Relaxed crystal structures

AgCu2S2 (P-421m), relaxed in r2SCAN:
{"group": "P-42_1m", "cell": {"a": 6.636, "c": 3.81}, "sites": [["Ag", "2a", 0, 0, 0], ["Cu", "4e", 0.1461, 0.6461, 0.744], ["S", "4e", 0.2951, 0.7951, 0.2663]]}

TlCu2S2 (Pnma), relaxed in r2SCAN:
{"group": "Pnma", "cell": {"a": 9.317, "b": 3.894, "c": 10.241}, "sites": [["Tl", "4c", 0.2432, 0.25, 0.3343], ["Cu", "4c", 0.0317, 0.25, 0.6274], ["Cu", "4c", 0.108, 0.25, 0.0567], ["S", "4c", 0.4781, 0.25, 0.65], ["S", "4c", 0.3611, 0.25, 0.0568]]}

Li2TiS2 (P-3m1), relaxed in r2SCAN:
{"group": "P-3m1", "cell": {"a": 3.82, "c": 6.207}, "sites": [["Ti", "1a", 0, 0, 0], ["Li", "2d", "1/3", "2/3", 0.6368], ["S", "2d", "1/3", "2/3", 0.2325]]}
